Relaxed surfaces of ScSbS3 (R3m)

Miller indices refer to the conventional cell with roughly a = 3.8 Å, c = 27.2 Å. A slab's termination, or an adsorbate's site, needn't be the most stable one. Unless it was free, the lattice is the bulk crystal's, which may come from another functional.

A (0001) slab (6 S, 2 Sb and 2 Sc atoms), relaxed in r2SCAN+D4 with the first 4 atoms held:
10
Lattice="3.7963 0 0 -1.8982 3.2877 0 0 0 30.2206" pbc="T T F"
Sc 0 0 12.441
S 1.898 1.096 13.639
S 0 2.192 16.581
Sb 0 0 18.013
S 0 0 7.454
Sb 1.898 1.096 8.899
S 0 2.192 10.79
S 1.898 1.096 19.9
Sc 0 2.192 21.561
S 0 0 22.726

A (11-20) slab (18 S, 6 Sb and 6 Sc atoms), relaxed in r2SCAN+D4 with the first 10 atoms held:
30
Lattice="6.5754 0 0 2.1918 9.1312 0 0 0 24.3908" pbc="T T F"
Sc 4.384 1.601 11.246
S 2.192 2.8 11.246
S 6.575 5.741 11.246
Sb 4.384 7.173 11.246
S 2.192 9.111 11.246
Sc 1.096 1.601 13.144
S 5.479 2.8 13.144
S 3.288 5.741 13.144
Sb 7.671 7.173 13.144
S 5.479 9.111 13.144
S 2.275 2.72 7.289
S 6.604 6.033 7.274
Sb 4.633 7.395 7.329
S 6.362 0.139 7.495
Sc 4.375 1.723 7.747
S 3.391 5.987 8.927
Sb 7.778 7.368 9.043
S 3.19 0.008 9.199
Sc 1.099 1.732 9.187
S 5.472 2.975 9.455
S 2.184 2.975 14.936
S 6.478 0.008 15.192
Sc 4.387 1.732 15.204
Sb 4.49 7.368 15.348
S 6.679 5.987 15.463
Sc 1.088 1.723 16.644
S 3.075 0.139 16.896
S 5.562 2.72 17.102
S 3.316 6.033 17.117
Sb 7.921 7.395 17.062

A (0 1 -1 11) slab (18 S, 6 Sb and 6 Sc atoms), relaxed in r2SCAN+D4 with the first 12 atoms held:
30
Lattice="3.7963 0 0 1.8982 15.1228 0 0 0 27.1126" pbc="T T F"
S 1.898 13.348 11.42
S 1.898 8.077 11.722
Sb 3.796 15.086 11.9
S 3.796 2.007 12.783
Sc 1.898 3.859 13.413
S 3.796 10.727 13.405
S 3.796 5.457 13.707
Sb 1.898 12.465 13.885
S 3.796 14.509 14.768
Sc 3.796 1.239 15.398
S 1.898 8.107 15.39
S 1.898 2.836 15.692
S 3.796 3.537 7.541
Sb 1.898 5.38 8.085
S 3.796 7.212 8.823
S 1.898 0.786 9.332
S 3.796 10.651 9.382
Sc 1.898 9.209 9.506
Sb 3.796 2.494 9.799
S 1.898 4.727 10.535
Sc 3.796 6.55 11.41
Sb 3.796 9.797 16.013
S 1.898 12.007 16.718
S 3.796 5.414 17.209
Sc 3.796 13.837 17.439
S 3.796 0.297 17.702
Sb 1.898 6.909 17.742
S 3.796 9.42 18.664
Sc 1.898 11.184 19.055
S 3.796 12.702 19.686

A (01-18) slab (18 S, 6 Sb and 6 Sc atoms), relaxed in r2SCAN+D4 with the first 10 atoms held:
30
Lattice="3.7963 0 0 0 12.6587 0 0 0 27.8824" pbc="T T F"
S 0 12.246 12.193
Sb 1.898 1.379 12.394
S 0 3.536 12.946
Sc 1.898 5.464 13.278
S 0 7.088 13.318
S 1.898 9.969 14.565
Sb 0 11.761 14.766
S 1.898 1.259 15.317
Sc 0 3.187 15.649
S 1.898 4.811 15.689
S 0 4.354 7.56
Sb 1.898 6.236 7.844
S 0 8.207 8.303
S 0 11.673 8.476
Sc 1.898 10.231 8.739
S 1.898 1.853 9.734
Sb 0 3.603 9.952
S 1.898 5.988 10.351
Sc 0 7.917 10.937
S 1.898 9.491 11.111
S 0 7.693 17.422
Sb 1.898 9.492 17.504
S 0 11.789 17.709
Sc 1.898 1.058 18.045
S 0 2.651 18.078
S 1.898 5.356 19.458
Sb 0 6.901 19.857
S 1.898 9.64 20.095
Sc 0 11.47 20.15
S 1.898 0.398 20.497
